Relaxed point defects in GeSi9 (C2221)

Each is one defect in a periodic cell, named by the atoms that it adds and removes. Nearby atoms may have rearranged, and its site needn't be the most stable one. Unless it was free, the lattice is the bulk crystal's, which may come from another functional.

One Ge vacancy (Ge5Si54, charge +4), relaxed in r2SCAN+rVV10:
59
Lattice="-6.2771 -6.288 5.2489 6.2771 -6.288 5.2489 0 12.576 5.2489" pbc="T T T"
Si 0.804 0.96 2.091
Si 1.705 -2.637 2.338
Si 1.105 -0.789 3.615
Si 2.689 -4.379 3.667
Si -2.545 -4.074 3.906
Si 0.004 3.76 3.92
Si -1.081 -0.729 4.397
Si 0.8 -5.179 4.832
Si 0.771 7.337 4.856
Si 4.425 -3.538 4.972
Si -1.825 2.696 4.958
Ge 2.596 0.031 5.294
Si -1.798 -2.644 5.535
Si 0.798 5.148 5.679
Si 5.146 -5.455 6.086
Si -1.078 0.84 6.148
Si 3.616 -1.844 6.345
Si -2.653 4.408 6.289
Si 0.029 -3.742 6.537
Si -0.034 8.765 6.549
Si -3.609 -1.809 6.745
Si 2.684 4.401 6.824
Si 1.089 0.807 7.004
Si -0.759 -7.301 7.445
Si 5.526 -1.094 7.45
Si -0.778 5.119 7.46
Si 1.841 -2.685 7.591
Si -4.345 3.508 7.601
Ge 3.71 -6.299 7.887
Ge -2.542 0.003 7.873
Ge 3.714 6.295 7.859
Si -4.346 -3.507 8.142
Si 1.837 2.687 8.15
Si -0.775 -5.118 8.287
Si 5.526 1.101 8.292
Si -0.758 7.302 8.301
Si 1.088 -0.809 8.735
Si 2.689 -4.399 8.921
Si -3.607 1.816 9.004
Si -0.027 -8.765 9.197
Si 0.025 3.743 9.21
Si 3.612 1.842 9.394
Si -2.653 -4.411 9.451
Si -1.079 -0.842 9.591
Si 5.143 5.45 9.653
Si 0.798 -5.143 10.068
Si -1.795 2.642 10.218
Ge 2.596 -0.035 10.44
Si -1.831 -2.695 10.783
Si 4.418 3.536 10.773
Si 0.773 -7.333 10.888
Si 0.798 5.18 10.912
Si -1.079 0.725 11.344
Si 0.004 -3.75 11.823
Si -2.549 4.069 11.849
Si 1.106 0.784 12.125
Si 2.684 4.383 12.076
Si 1.713 2.635 13.403
Si 0.805 -0.963 13.653

One Ge vacancy (Ge5Si54, charge -2), loosely relaxed in r2SCAN+rVV10:
59
Lattice="-6.2771 -6.288 5.2489 6.2771 -6.288 5.2489 0 12.576 5.2489" pbc="T T T"
Si 1.791 -2.765 2.389
Si 1.118 -0.793 3.476
Si 0.048 3.756 3.955
Si -3.086 -4.643 4.341
Si -1.073 -0.842 4.359
Si 0.698 -5.198 4.821
Si 0.747 7.406 4.88
Si 4.477 -3.634 5.014
Si -1.809 2.69 4.964
Ge 2.579 -0.014 5.244
Si -1.934 -2.795 5.439
Si 0.795 5.207 5.701
Si 5.462 -5.488 6.131
Si -1.096 0.763 6.109
Si 3.615 -1.893 6.34
Si -2.651 4.4 6.301
Si -0.045 -3.741 6.539
Si -0.104 8.773 6.666
Si 2.674 -8.078 6.75
Si -4.787 -5.563 6.837
Si -3.619 -1.884 6.782
Si 2.71 4.429 6.849
Si 1.086 0.79 6.981
Si -1.018 -7.363 7.337
Si 5.514 -1.107 7.471
Si -0.788 5.189 7.484
Si 1.805 -2.695 7.596
Si -4.416 3.644 7.631
Ge 3.841 -6.254 7.809
Ge -2.59 -0.001 7.87
Ge 3.857 6.253 7.94
Si -4.422 -3.626 8.128
Si 1.808 2.695 8.144
Si -0.79 -5.193 8.264
Si 5.517 1.108 8.275
Si -1.013 7.359 8.404
Si 1.084 -0.792 8.755
Si 2.707 -4.425 8.903
Si -4.755 5.589 8.929
Si -3.614 1.885 8.964
Si 2.68 8.081 8.99
Si -0.106 -8.771 9.079
Si -0.043 3.739 9.205
Si -2.651 -4.401 9.443
Si 3.619 1.891 9.401
Si -1.098 -0.769 9.627
Si 5.48 5.498 9.624
Si 0.792 -5.202 10.053
Si -1.92 2.778 10.305
Ge 2.58 0.009 10.488
Si 4.478 3.64 10.729
Si -1.81 -2.69 10.784
Si 0.745 -7.407 10.866
Si 0.695 5.198 10.92
Si -1.067 0.831 11.376
Si -3.074 4.625 11.369
Si 0.052 -3.742 11.802
Si 1.117 0.783 12.259
Si 1.78 2.766 13.337

One Ge vacancy (Ge5Si54, charge -4), loosely relaxed in r2SCAN+rVV10:
59
Lattice="-6.2771 -6.288 5.2489 6.2771 -6.288 5.2489 0 12.576 5.2489" pbc="T T T"
Si 1.885 -2.656 2.291
Si 1.086 -0.749 3.421
Si 2.666 -4.4 3.679
Si 0.025 3.765 3.957
Si -2.922 -4.792 4.439
Si -1.073 -0.837 4.37
Si 0.746 -5.192 4.811
Si 0.771 7.419 4.838
Si 4.471 -3.616 4.984
Si -1.829 2.706 4.992
Ge 2.545 -0.015 5.212
Si -1.914 -2.802 5.395
Si 0.767 5.225 5.689
Si 5.343 -5.488 6.137
Si -1.088 0.775 6.112
Si 3.601 -1.887 6.316
Si -2.674 4.413 6.349
Si -0.042 -3.755 6.532
Si -0.008 8.809 6.612
Si -4.911 -5.546 6.779
Si -3.589 -1.902 6.793
Si 2.688 4.445 6.815
Si 1.094 0.801 6.985
Si -0.933 -7.428 7.384
Si 5.496 -1.106 7.471
Si -0.786 5.225 7.492
Si 1.808 -2.715 7.596
Si -4.481 3.653 7.652
Ge 3.778 -6.293 7.836
Ge -2.567 -0.001 7.872
Ge 3.785 6.292 7.91
Si -4.484 -3.641 8.099
Si 1.812 2.716 8.145
Si -0.788 -5.227 8.252
Si 5.498 1.106 8.273
Si -0.931 7.424 8.356
Si 1.096 -0.801 8.754
Si 2.688 -4.44 8.933
Si -3.585 1.904 8.952
Si -4.882 5.56 8.983
Si -0.008 -8.804 9.132
Si -0.039 3.757 9.211
Si -2.675 -4.415 9.395
Si 3.605 1.887 9.425
Si -1.088 -0.779 9.627
Si 5.357 5.494 9.607
Si 0.765 -5.221 10.06
Si -1.902 2.791 10.346
Ge 2.55 0.013 10.524
Si -1.831 -2.706 10.754
Si 4.472 3.621 10.758
Si 0.77 -7.417 10.908
Si 0.746 5.193 10.93
Si -2.915 4.769 11.287
Si -1.063 0.827 11.37
Si 0.028 -3.756 11.793
Si 2.663 4.402 12.063
Si 1.089 0.741 12.321
Si 1.883 2.658 13.447

One Ge vacancy (Ge5Si54, charge +1, atomic moments summing to 0.4 μB), loosely relaxed in r2SCAN+rVV10:
59
Lattice="-6.2771 -6.288 5.2489 6.2771 -6.288 5.2489 0 12.576 5.2489" pbc="T T T"
Si 1.745 -2.723 2.395
Si 1.125 -0.78 3.512
Si 0.019 3.754 3.923
Si -2.667 -4.223 4.096
Si -1.057 -0.736 4.358
Si 0.781 -5.189 4.849
Si 0.76 7.369 4.86
Si 4.444 -3.599 4.999
Si -1.82 2.703 4.963
Ge 2.587 0.011 5.253
Si -1.805 -2.644 5.54
Si 0.785 5.172 5.67
Si 5.291 -5.501 6.1
Si -1.085 0.818 6.136
Si 3.61 -1.87 6.333
Si -2.669 4.4 6.308
Si 0.02 -3.741 6.557
Si -0.06 8.782 6.592
Si 2.68 -8.142 6.814
Si -3.616 -1.849 6.787
Si 2.678 4.408 6.815
Si -5.057 -5.515 6.956
Si 1.089 0.794 6.99
Si -0.854 -7.332 7.419
Si 5.51 -1.102 7.456
Si -0.784 5.144 7.464
Si 1.838 -2.681 7.615
Si -4.427 3.54 7.578
Ge 3.769 -6.264 7.841
Ge -2.564 0.005 7.875
Ge 3.74 6.263 7.89
Si -4.413 -3.586 8.12
Si 1.826 2.687 8.139
Si -0.78 -5.153 8.279
Si 5.501 1.095 8.288
Si -0.816 7.325 8.339
Si 1.082 -0.793 8.757
Si 2.692 -4.413 8.928
Si -3.62 1.853 8.962
Si 2.685 8.126 8.956
Si -0.07 -8.78 9.162
Si -0.001 3.74 9.203
Si -2.661 -4.398 9.428
Si 3.598 1.856 9.413
Si -1.091 -0.786 9.622
Si 5.23 5.462 9.627
Si 0.791 -5.186 10.06
Si -1.863 2.716 10.234
Ge 2.565 -0.009 10.496
Si -1.827 -2.689 10.774
Si 4.424 3.573 10.762
Si 0.765 -7.375 10.882
Si 0.762 5.171 10.928
Si -1.093 0.795 11.389
Si -2.778 4.39 11.604
Si 0.003 -3.776 11.798
Si 1.096 0.769 12.245
Si 1.735 2.706 13.375
Si 1.102 -0.876 13.964

One Ge vacancy (Ge5Si54, charge -1, atomic moments summing to 0.4 μB), loosely relaxed in r2SCAN+rVV10:
59
Lattice="-6.2771 -6.288 5.2489 6.2771 -6.288 5.2489 0 12.576 5.2489" pbc="T T T"
Si 1.763 -2.747 2.31
Si 1.167 -0.742 3.377
Si 0.03 3.777 3.948
Si -1.025 -0.784 4.314
Si -3.035 -4.518 4.471
Si 0.725 -5.19 4.827
Si 0.738 7.391 4.894
Si 4.428 -3.601 4.974
Si -1.805 2.688 4.966
Ge 2.584 0.009 5.203
Si -1.862 -2.701 5.468
Si 0.777 5.198 5.717
Si 5.388 -5.45 6.087
Si -1.068 0.776 6.106
Si 3.601 -1.871 6.317
Si -2.646 4.378 6.324
Si -0.009 -3.72 6.539
Si -0.146 8.75 6.679
Si 2.659 -8.106 6.808
Si -4.868 -5.388 6.77
Si -3.606 -1.829 6.764
Si 2.704 4.418 6.837
Si 1.107 0.784 6.971
Si -1.031 -7.341 7.284
Si 5.503 -1.099 7.454
Si -0.797 5.173 7.514
Si 1.827 -2.679 7.606
Si -4.406 3.556 7.623
Ge 3.82 -6.238 7.806
Ge -2.551 -0.001 7.87
Ge 3.834 6.236 7.939
Si -4.409 -3.543 8.13
Si 1.829 2.681 8.135
Si -0.798 -5.177 8.231
Si 5.505 1.1 8.292
Si -1.025 7.337 8.459
Si 1.106 -0.785 8.765
Si 2.702 -4.414 8.912
Si 2.664 8.106 8.934
Si -3.602 1.831 8.98
Si -4.832 5.401 9
Si -0.146 -8.748 9.066
Si -0.008 3.719 9.205
Si -2.646 -4.38 9.417
Si 3.603 1.869 9.425
Si -1.07 -0.78 9.633
Si 5.408 5.456 9.66
Si 0.774 -5.196 10.033
Si -1.854 2.691 10.275
Ge 2.582 -0.012 10.532
Si -1.807 -2.689 10.779
Si 4.43 3.607 10.766
Si 0.735 -7.391 10.851
Si 0.721 5.189 10.918
Si -3.031 4.508 11.253
Si -1.02 0.78 11.423
Si 0.033 -3.767 11.804
Si 1.165 0.734 12.363
Si 1.759 2.747 13.422

One Ge vacancy (Ge5Si54, charge -3, atomic moments summing to 0.4 μB), loosely relaxed in r2SCAN+rVV10:
59
Lattice="-6.2771 -6.288 5.2489 6.2771 -6.288 5.2489 0 12.576 5.2489" pbc="T T T"
Si 1.831 -2.712 2.333
Si 1.105 -0.764 3.44
Si 0.034 3.756 3.953
Si -3.013 -4.711 4.4
Si -1.071 -0.839 4.359
Si 0.724 -5.194 4.818
Si 0.757 7.41 4.862
Si 4.473 -3.628 5
Si -1.819 2.693 4.978
Ge 2.567 -0.013 5.224
Si -1.92 -2.797 5.418
Si 0.779 5.211 5.693
Si 5.406 -5.489 6.133
Si -1.089 0.765 6.11
Si 3.608 -1.891 6.325
Si -2.659 4.403 6.325
Si -0.04 -3.747 6.537
Si -0.065 8.787 6.641
Si 2.67 -8.125 6.785
Si -4.84 -5.545 6.797
Si -3.603 -1.888 6.785
Si 2.696 4.432 6.833
Si 1.092 0.792 6.981
Si -0.98 -7.395 7.352
Si 5.504 -1.106 7.47
Si -0.787 5.205 7.49
Si 1.807 -2.7 7.597
Si -4.445 3.648 7.643
Ge 3.809 -6.269 7.822
Ge -2.577 0 7.871
Ge 3.817 6.268 7.923
Si -4.448 -3.631 8.113
Si 1.81 2.7 8.144
Si -0.788 -5.21 8.256
Si 5.507 1.107 8.276
Si -0.979 7.388 8.391
Si 1.093 -0.793 8.758
Si 2.694 -4.43 8.916
Si -3.599 1.891 8.961
Si -4.812 5.569 8.964
Si 2.673 8.128 8.955
Si -0.064 -8.784 9.104
Si -0.038 3.745 9.207
Si -2.659 -4.405 9.419
Si 3.611 1.889 9.416
Si -1.091 -0.77 9.628
Si 5.421 5.499 9.613
Si 0.777 -5.207 10.059
Si -1.908 2.784 10.327
Ge 2.569 0.009 10.511
Si 4.474 3.634 10.741
Si -1.82 -2.693 10.769
Si 0.756 -7.41 10.885
Si 0.723 5.193 10.924
Si -3.001 4.693 11.321
Si -1.065 0.83 11.378
Si 0.038 -3.745 11.801
Si 1.103 0.754 12.297
Si 1.824 2.712 13.397

One Si vacancy (Ge6Si53, charge +2), relaxed in r2SCAN+rVV10:
59
Lattice="-6.2771 -6.288 5.2489 6.2771 -6.288 5.2489 0 12.576 5.2489" pbc="T T T"
Si 1.843 -2.737 2.329
Si 1.069 -0.837 3.456
Si -0.099 3.821 4.005
Si -2.698 -4.404 4.149
Si -1.089 -0.788 4.385
Si 0.789 7.396 4.839
Si 0.743 -5.16 4.871
Si 4.458 -3.659 4.922
Si -1.887 2.712 5.006
Ge 2.378 -0.251 5.357
Si -1.829 -2.709 5.499
Si 0.802 5.206 5.676
Si 5.197 -5.529 6.103
Si -1.09 0.82 6.116
Si 3.651 -1.989 6.326
Si -2.665 4.449 6.347
Si -0.044 -3.744 6.616
Si 2.748 4.276 6.591
Si -0.016 8.82 6.553
Si -3.522 -1.813 6.815
Si -5.153 -5.517 6.964
Si 1.059 0.859 7.035
Si 5.483 -1.088 7.463
Si -0.752 5.2 7.484
Si -0.865 -7.25 7.583
Si 1.791 -2.685 7.605
Si -4.44 3.615 7.617
Ge 3.722 6.188 7.807
Ge 3.744 -6.298 7.858
Si -4.732 -3.436 7.94
Ge -2.524 0.054 7.898
Si 1.873 2.746 8.125
Si 5.514 1.116 8.289
Si -0.783 7.407 8.294
Si -0.852 -4.977 8.531
Si 1.12 -0.778 8.76
Si 2.688 -4.436 8.918
Si 2.657 8.085 8.911
Si -3.592 1.912 8.972
Si -0.015 -8.798 9.181
Si 0.038 3.801 9.221
Si 3.614 1.872 9.413
Si -1.058 -0.856 9.589
Si 5.193 5.459 9.594
Si 0.86 -5.208 10.149
Si -1.785 2.696 10.249
Si -1.737 -2.955 10.43
Ge 2.577 0.019 10.5
Ge -3.679 6.271 10.468
Si 4.429 3.589 10.758
Si 0.795 -7.448 10.942
Si 0.723 5.255 10.992
Si -1.083 0.745 11.356
Si -2.648 4.417 11.59
Si 0.042 -3.781 11.802
Si 2.654 4.435 12.041
Si 1.081 0.801 12.233
Si 1.804 2.718 13.365
Si 1.092 -0.784 13.998

One Si vacancy (Ge6Si53, charge +4), relaxed in r2SCAN+rVV10:
59
Lattice="-6.2771 -6.288 5.2489 6.2771 -6.288 5.2489 0 12.576 5.2489" pbc="T T T"
Si 1.073 0.802 1.785
Si 1.822 -2.685 2.373
Si 1.065 -0.805 3.507
Si 0.055 3.767 3.959
Si -2.687 -4.413 4.17
Si -1.104 -0.797 4.376
Si 0.79 -5.209 4.812
Si 0.752 7.421 4.938
Si 4.439 -3.586 4.962
Si -1.768 2.708 5.029
Ge 2.536 -0.04 5.243
Ge -3.722 -6.253 5.28
Si -1.82 -2.709 5.493
Si 0.754 5.226 5.687
Si 5.18 -5.446 6.138
Si -1.061 0.784 6.123
Si 3.592 -1.89 6.293
Si -2.606 4.471 6.291
Si 0.032 -3.752 6.499
Si -0.022 8.874 6.602
Si 2.65 -8.132 6.792
Si -3.558 -1.902 6.812
Si 2.627 4.47 6.84
Si 1.101 0.799 6.966
Si -0.796 -7.437 7.414
Si 5.478 -1.157 7.447
Si -0.759 5.246 7.49
Si 1.824 -2.691 7.575
Ge 3.703 -6.291 7.894
Ge -2.526 -0.029 7.853
Si -4.095 3.754 7.882
Ge 3.748 6.315 7.859
Si -0.757 -5.228 8.15
Si 1.768 2.705 8.094
Si -4.391 -3.588 8.171
Si -0.788 7.425 8.298
Si 5.319 0.826 8.633
Si 1.132 -0.797 8.708
Si 2.754 -4.306 8.946
Si -3.668 1.761 8.926
Si 2.671 8.161 8.93
Si -0.005 -8.827 9.181
Si -0.036 3.761 9.168
Si -2.575 -4.558 9.432
Si 3.526 1.992 9.433
Si -1.014 -0.759 9.621
Si 5.171 5.518 9.636
Si 0.961 -5.486 9.72
Si -1.883 2.714 10.204
Si -2.193 -2.555 10.458
Ge 2.546 0.004 10.475
Si 4.447 3.638 10.79
Si 0.818 -7.444 10.94
Si 0.762 5.177 10.883
Si -1.089 0.821 11.352
Si -2.718 4.416 11.557
Si 1.092 0.854 12.226
Si 1.845 2.733 13.393
Si 1.054 -0.727 13.997

One Si vacancy (Ge6Si53, charge -2), loosely relaxed in r2SCAN+rVV10:
59
Lattice="-6.2771 -6.288 5.2489 6.2771 -6.288 5.2489 0 12.576 5.2489" pbc="T T T"
Si 1.194 0.843 1.904
Si 1.824 -2.741 2.345
Si 1.127 -0.862 3.547
Si 0.005 3.768 3.914
Si -2.7 -4.413 4.184
Si -1.069 -0.842 4.378
Si 0.737 7.384 4.775
Si 0.74 -5.192 4.853
Si 4.423 -3.626 4.987
Ge 2.778 0.12 5.042
Si -1.814 2.698 4.966
Ge -3.726 -6.289 5.286
Si -1.847 -2.718 5.568
Si 0.727 5.204 5.65
Si -1.029 0.791 6.084
Si 5.278 -5.473 6.166
Si 3.528 -1.866 6.262
Si -2.71 4.404 6.303
Si -0.018 8.801 6.533
Si -0.049 -3.829 6.649
Si 2.702 4.307 6.566
Si -3.613 -1.926 6.913
Si 1.189 0.734 6.877
Si 5.44 -1.136 7.435
Si -0.831 -7.3 7.537
Si -4.544 3.586 7.537
Si -0.818 5.185 7.463
Si 1.813 -2.734 7.603
Ge -2.54 0.035 7.808
Ge 3.707 6.176 7.815
Ge 3.755 -6.305 7.871
Si 1.817 2.686 8.029
Si 5.467 1.102 8.2
Si -0.804 7.389 8.287
Si -0.914 -5.093 8.55
Si -4.221 -3.562 8.534
Si 1.073 -0.806 8.698
Si -3.633 1.884 8.892
Si 2.665 8.078 8.922
Si 2.686 -4.444 8.952
Si -0.029 -8.82 9.19
Si 0.007 3.75 9.168
Si 3.583 1.882 9.356
Si -1.121 -0.876 9.549
Si 5.203 5.505 9.629
Si 0.838 -5.266 10.122
Si -2.053 -3.006 10.129
Si -1.844 2.673 10.213
Ge 2.541 0.002 10.448
Si 4.422 3.588 10.735
Si 0.718 5.194 10.935
Si 0.781 -7.462 10.956
Si -1.108 0.72 11.325
Si -2.66 4.396 11.586
Si -0.126 -3.761 11.653
Si 2.652 4.43 12.035
Si 1.073 0.79 12.216
Si 1.803 2.702 13.375
Si 1.092 -0.795 13.998

One Si vacancy (Ge6Si53, charge -4), loosely relaxed in r2SCAN+rVV10:
59
Lattice="-6.2771 -6.288 5.2489 6.2771 -6.288 5.2489 0 12.576 5.2489" pbc="T T T"
Si 1.098 0.914 1.846
Si 1.806 -2.661 2.392
Si 1.134 -0.745 3.56
Si 2.635 -4.414 3.725
Si 0.045 3.712 3.901
Si -2.711 -4.387 4.206
Si -1.068 -0.786 4.401
Si 0.737 7.382 4.833
Si 0.722 -5.148 4.884
Si 4.392 -3.559 5.038
Si -1.845 2.713 4.981
Ge 2.81 0.298 5.071
Ge -3.761 -6.26 5.31
Si -1.865 -2.669 5.574
Si 0.731 5.175 5.666
Si -1.067 0.819 6.148
Si 5.2 -5.463 6.159
Si 3.486 -1.787 6.288
Si -2.712 4.412 6.349
Si -0.01 8.832 6.571
Si -0.106 -3.82 6.687
Si 2.711 4.36 6.664
Si 2.638 -8.131 6.825
Si -3.67 -1.912 6.904
Si 1.157 0.771 6.932
Si -0.809 -7.239 7.538
Si 5.422 -1.125 7.477
Si -0.81 5.204 7.483
Si 1.779 -2.703 7.617
Si -4.522 3.574 7.601
Ge 3.708 -6.265 7.914
Ge -2.558 0.004 7.884
Ge 3.663 6.255 7.861
Si 1.81 2.708 8.088
Si 5.47 1.117 8.252
Si -0.813 7.41 8.308
Si -1.186 -5.059 8.49
Si -4.168 -3.66 8.454
Si 1.025 -0.786 8.744
Si 2.596 -4.416 9
Si -3.623 1.881 8.956
Si -0.058 -8.773 9.211
Si 0 3.77 9.205
Si 3.574 1.88 9.412
Si 5.154 5.525 9.645
Si -1.149 -0.875 9.667
Si 0.641 -5.192 10.077
Si -1.848 2.708 10.265
Si -2.055 -2.985 10.364
Ge 2.516 0 10.494
Si 4.41 3.601 10.776
Si 0.721 5.223 10.946
Si 0.733 -7.375 10.958
Si -1.116 0.768 11.372
Si -2.66 4.443 11.622
Si -0.136 -3.688 11.749
Si 1.055 0.798 12.266
Si 1.775 2.721 13.412
Si 1.068 -0.8 14.034

One Si vacancy (Ge6Si53, charge +1, atomic moments summing to 0.4 μB), loosely relaxed in r2SCAN+rVV10:
59
Lattice="-6.2771 -6.288 5.2489 6.2771 -6.288 5.2489 0 12.576 5.2489" pbc="T T T"
Si 1.085 0.742 1.722
Si 1.828 -2.731 2.332
Si 1.059 -0.841 3.473
Si -0.107 3.802 3.981
Si -2.701 -4.405 4.163
Si -1.101 -0.798 4.387
Si 0.78 7.382 4.841
Si 0.746 -5.157 4.864
Si 4.433 -3.626 4.925
Si -1.88 2.702 5.019
Ge 2.486 -0.041 5.232
Si -1.836 -2.711 5.524
Si 0.789 5.185 5.666
Si 5.174 -5.504 6.094
Si -1.085 0.802 6.123
Si 3.589 -1.913 6.275
Si -2.669 4.444 6.35
Si -0.023 8.82 6.548
Si -0.022 -3.734 6.614
Si 2.748 4.258 6.574
Si 2.647 -8.138 6.792
Si -3.541 -1.863 6.864
Si 1.082 0.825 7.003
Si 5.453 -1.103 7.448
Si -0.754 5.198 7.485
Si -0.867 -7.228 7.591
Si 1.819 -2.684 7.602
Si -4.44 3.607 7.628
Ge 3.715 6.183 7.789
Ge 3.736 -6.296 7.865
Ge -2.526 0.031 7.898
Si -4.658 -3.539 8.062
Si 1.854 2.728 8.107
Si 5.508 1.099 8.286
Si -0.79 7.408 8.294
Si -0.827 -4.944 8.547
Si 1.136 -0.779 8.746
Si 2.69 -4.429 8.926
Si 2.656 8.087 8.896
Si -3.594 1.891 8.978
Si -0.019 -8.79 9.187
Si 0.036 3.796 9.221
Si 3.609 1.878 9.402
Si -1.035 -0.845 9.587
Si 5.181 5.473 9.589
Si 0.887 -5.224 10.168
Si -1.792 2.697 10.255
Si -1.704 -2.959 10.404
Ge 2.578 0.02 10.5
Ge -3.697 6.275 10.48
Si 4.422 3.596 10.75
Si 0.799 -7.461 10.962
Si 0.715 5.258 10.99
Si -1.075 0.746 11.355
Si -2.654 4.422 11.6
Si 0.048 -3.79 11.809
Si 1.088 0.8 12.238
Si 1.801 2.721 13.373
Si 1.088 -0.787 14.003

One Si vacancy (Ge6Si53, charge -3, atomic moments summing to 0.4 μB), loosely relaxed in r2SCAN+rVV10:
59
Lattice="-6.2771 -6.288 5.2489 6.2771 -6.288 5.2489 0 12.576 5.2489" pbc="T T T"
Si 1.126 0.89 1.889
Si 1.801 -2.69 2.383
Si 1.113 -0.795 3.566
Si 2.638 -4.44 3.717
Si -0.002 3.762 3.923
Si -2.715 -4.387 4.217
Si -1.084 -0.803 4.41
Si 0.724 7.399 4.819
Si 0.719 -5.157 4.888
Si 4.397 -3.579 5.03
Si -1.848 2.723 4.992
Ge 2.78 0.223 5.055
Ge -3.757 -6.26 5.317
Si -1.871 -2.682 5.596
Si 0.716 5.206 5.672
Si -1.062 0.822 6.132
Si 5.223 -5.457 6.178
Si 3.489 -1.812 6.283
Si -2.725 4.425 6.346
Si 2.695 4.355 6.632
Si -0.029 8.829 6.567
Si -0.093 -3.815 6.69
Si 2.635 -8.125 6.823
Si -3.657 -1.912 6.938
Si 1.164 0.771 6.913
Si 5.411 -1.111 7.467
Si -0.825 5.211 7.488
Si -0.827 -7.269 7.553
Si 1.78 -2.705 7.625
Si -4.543 3.596 7.591
Ge 3.718 -6.271 7.911
Ge -2.562 0.034 7.863
Ge 3.673 6.236 7.854
Si 1.802 2.713 8.071
Si 5.456 1.128 8.24
Si -0.819 7.414 8.316
Si -1.059 -5.081 8.543
Si -4.234 -3.604 8.524
Si 1.043 -0.776 8.734
Si -3.639 1.897 8.942
Si 2.626 -4.415 8.993
Si -0.05 -8.789 9.221
Si -0.007 3.775 9.199
Si 3.566 1.898 9.398
Si -1.138 -0.843 9.626
Si 5.165 5.53 9.651
Si 0.729 -5.214 10.12
Si -2.046 -2.954 10.283
Si -1.857 2.708 10.253
Ge 2.518 0.018 10.488
Si 4.404 3.609 10.77
Si 0.748 -7.406 10.978
Si 0.71 5.219 10.956
Si -1.12 0.769 11.371
Si -2.673 4.432 11.621
Si -0.138 -3.703 11.721
Si 1.056 0.811 12.261
Si 1.784 2.725 13.413
Si 1.068 -0.783 14.035

One interstitial Ge atom (Ge7Si54, charge +4), loosely relaxed in r2SCAN+rVV10:
61
Lattice="-6.2771 -6.288 5.2489 6.2771 -6.288 5.2489 0 12.576 5.2489" pbc="T T T"
Si 1.088 0.864 1.763
Si 1.866 -2.649 2.479
Si 1.094 -0.731 3.528
Si 2.72 -4.432 3.725
Si 0.013 3.798 3.942
Si -2.638 -4.314 4.138
Si -1.078 -0.738 4.367
Si 0.767 7.363 4.806
Si 0.802 -5.154 4.877
Si 4.462 -3.53 4.999
Si -1.817 2.741 4.994
Ge -3.688 -6.167 5.271
Ge 2.607 0.037 5.269
Si -1.802 -2.636 5.518
Si 0.819 5.186 5.669
Si 5.208 -5.443 6.129
Si -1.052 0.845 6.109
Si 3.62 -1.828 6.342
Si -2.623 4.494 6.32
Si 0.034 -3.701 6.565
Si -0.055 8.818 6.584
Si 2.695 -8.085 6.815
Si -3.598 -1.854 6.79
Si 2.693 4.431 6.811
Si 1.105 0.825 6.989
Si -0.682 -7.307 7.498
Si 5.53 -1.067 7.466
Si -4.433 3.626 7.512
Si -0.732 5.22 7.46
Si 1.848 -2.655 7.611
Ge -2.478 -0.042 7.838
Ge 3.729 -6.228 7.88
Ge 3.719 6.289 7.88
Si 1.84 2.717 8.125
Si -4.423 -3.542 8.156
Si -0.748 -5.103 8.302
Si 5.496 1.136 8.264
Si -0.741 7.368 8.36
Si 1.102 -0.766 8.744
Si -3.552 1.849 8.876
Si 2.694 -4.359 8.957
Si 0.038 -8.757 9.219
Si 0.032 3.793 9.188
Si -2.656 -4.396 9.419
Si 3.62 1.905 9.406
Si -1.053 -0.764 9.637
Si 5.178 5.54 9.634
Si 0.818 -5.142 10.089
Si -1.807 2.735 10.236
Ge -4.649 3.693 10.267
Ge 2.574 0.031 10.467
Si -1.829 -2.661 10.76
Si 4.419 3.625 10.759
Si 0.803 -7.325 10.931
Si 0.798 5.222 10.898
Si -1.113 0.818 11.39
Si -2.605 4.49 11.625
Si -0.015 -3.726 11.801
Si 1.103 0.933 12.146
Si 1.835 2.753 13.393
Si 1.061 -0.67 13.956

One interstitial Ge atom (Ge7Si54, charge -2), loosely relaxed in r2SCAN+rVV10:
61
Lattice="-6.2771 -6.288 5.2489 6.2771 -6.288 5.2489 0 12.576 5.2489" pbc="T T T"
Ge -0.23 -1.594 1.681
Si 1.098 0.737 1.79
Si 1.841 -2.664 2.34
Si 1.324 -0.765 3.67
Si 0.007 3.721 3.924
Si -2.679 -4.406 4.178
Si -0.966 -0.804 4.307
Si 0.781 -5.186 4.832
Si 0.797 7.306 4.77
Si 4.403 -3.537 4.939
Si -1.841 2.679 4.976
Ge -3.748 -6.278 5.253
Ge 2.687 0.167 5.442
Si -1.799 -2.661 5.47
Si 0.764 5.144 5.649
Si 5.17 -5.458 6.081
Si -1.053 0.781 6.096
Si 3.609 -1.846 6.327
Si -2.693 4.393 6.324
Si 0.014 -3.743 6.541
Si -0.018 8.55 6.536
Si -3.58 -1.861 6.781
Si 2.67 4.433 6.778
Si 1.087 0.859 7.05
Si -0.764 -7.361 7.453
Si 5.521 -1.149 7.452
Si -0.792 5.141 7.462
Si 1.824 -2.666 7.605
Si -4.48 3.603 7.628
Ge -2.541 0.029 7.829
Ge 3.701 6.312 7.809
Ge 3.735 -6.281 7.863
Si -4.432 -3.592 8.114
Si 5.481 1.06 8.223
Si 1.841 2.742 8.155
Si -0.77 -5.164 8.276
Si -0.818 7.312 8.305
Si 1.08 -0.768 8.757
Si 2.654 -4.41 8.932
Si -3.602 1.871 8.936
Si 2.659 8.155 8.908
Si -0.007 -8.8 9.169
Si 0.016 3.778 9.207
Si -2.641 -4.362 9.422
Si 3.603 1.813 9.351
Si -1.098 -0.74 9.61
Si 5.127 5.486 9.62
Si 0.77 -5.179 10.083
Si -1.839 2.736 10.22
Ge 2.557 -0.007 10.503
Si -1.816 -2.645 10.745
Si 4.423 3.512 10.71
Si 0.785 -7.386 10.896
Si 0.786 5.206 10.921
Si -1.099 0.838 11.353
Si -2.665 4.455 11.571
Si -0.019 -3.75 11.801
Si 2.691 4.41 12.017
Si 1.076 0.801 12.243
Si 1.831 2.707 13.371
Si 1.042 -0.782 14.025
